Relaxed structures from a DFT study of these cases:
- the (001) surface of CuAl (C2/m)
- the (100) surface of CuAl (C2/m)
- the (110) surface of CuAl (C2/m)
- the (201) surface of CuAl (C2/m)
- the (111) surface of CuAl (C2/m)
- the (310) surface of CuAl (C2/m)

They can include metastable forms and reference structures, such as a clean host or a free molecule. Learned potentials proposed many of the starting structures, and made any amorphous part.

A slab (Al25Cu26), relaxed in rev-vdW-DF2 with the first 11 atoms held:
51
Lattice="6.9136 0 0 -3.4543 7.8739 0 0 0 26" pbc="T T F"
Cu 0.015 2.735 11.131
Al 0.825 0.389 11.475
Cu 3.583 5.827 11.709
Cu 4.602 3.414 11.972
Al 2.127 3.7 12.327
Al 3.472 1.146 12.413
Al 1.362 6.465 12.5
Cu -1.113 6.751 12.855
Cu -0.094 4.338 13.117
Al -0.795 1.903 13.352
Cu 3.474 7.43 13.696
Cu 3.554 1.124 6.166
Al 0.847 6.722 6.323
Cu 0.235 4.243 6.659
Cu 1.2 1.912 6.907
Al 3.566 7.486 7.048
Al 5.66 2.174 7.071
Al -2.023 4.912 7.363
Cu 2.423 5.31 7.674
Cu 3.36 2.872 7.9
Al 2.604 0.393 8.258
Cu 0.031 5.922 8.593
Al 0.902 3.569 8.9
Cu 0.126 1.091 9.142
Cu -2.323 6.595 9.426
Al 2.126 6.911 9.687
Al 3.496 4.323 9.819
Al 4.818 1.803 9.859
Cu 2.347 2.055 10.291
Cu -0.087 7.519 10.568
Al -0.8 5.078 10.78
Al 4.289 5.088 14.047
Cu 3.577 2.647 14.258
Cu 4.596 0.237 14.535
Al 2.126 0.489 14.968
Al -0.006 5.842 15.007
Al 1.363 3.253 15.14
Cu -1.102 3.57 15.401
Cu -0.096 1.2 15.685
Al 2.587 6.596 15.926
Cu 3.458 4.243 16.235
Al 4.339 1.898 16.568
Cu 0.129 7.294 16.926
Cu 1.065 4.855 17.152
Al -1.403 5.256 17.462
Al 1.283 0.119 17.757
Al -0.081 2.68 17.779
Cu 5.743 0.38 17.92
Cu 3.253 5.923 18.167
Al 2.638 3.441 18.503
Cu 3.391 1.168 18.661

A slab (Al25Cu24), relaxed in rev-vdW-DF2 with the first 11 atoms held:
49
Lattice="6.9136 0 0 -3.4543 7.8739 0 0 0 26" pbc="T T F"
Cu 0.015 2.735 10.787
Al 0.825 0.389 11.131
Cu 3.583 5.827 11.365
Cu 4.602 3.414 11.628
Al 2.127 3.7 11.982
Al 3.472 1.146 12.069
Al 1.362 6.465 12.156
Cu -1.113 6.751 12.51
Cu -0.094 4.338 12.773
Al -0.795 1.903 13.008
Cu 3.474 7.43 13.352
Cu 0.21 4.215 6.373
Al 1.158 7.243 6.463
Cu 1.168 1.959 6.603
Al -3.147 7.461 6.663
Al 5.631 2.084 6.795
Al -2.053 4.841 7.023
Cu 2.427 5.289 7.352
Cu 3.365 2.852 7.574
Al 2.626 0.477 7.852
Cu 0.005 5.938 8.179
Al 0.925 3.581 8.589
Cu 0.122 1.079 8.818
Cu -2.306 6.608 9.074
Al 2.147 6.884 9.385
Al 4.824 1.799 9.545
Al 3.511 4.319 9.489
Cu 2.36 2.056 9.969
Cu -0.091 7.522 10.188
Al -0.8 5.084 10.422
Al 4.288 5.082 13.717
Cu 3.58 2.644 13.95
Cu 4.583 0.235 14.17
Al 2.119 0.494 14.592
Al -0.022 5.846 14.649
Al 1.342 3.282 14.755
Cu -1.12 3.557 15.064
Cu -0.094 1.213 15.32
Al 2.563 6.584 15.55
Cu 3.484 4.227 15.96
Al 4.314 1.815 16.287
Cu 0.124 7.313 16.564
Cu 1.062 4.877 16.788
Al -1.372 5.326 17.116
Al 1.311 0.208 17.341
Cu 5.774 0.333 17.535
Al -0.279 2.705 17.475
Al 2.329 2.923 17.682
Cu 3.278 5.951 17.767
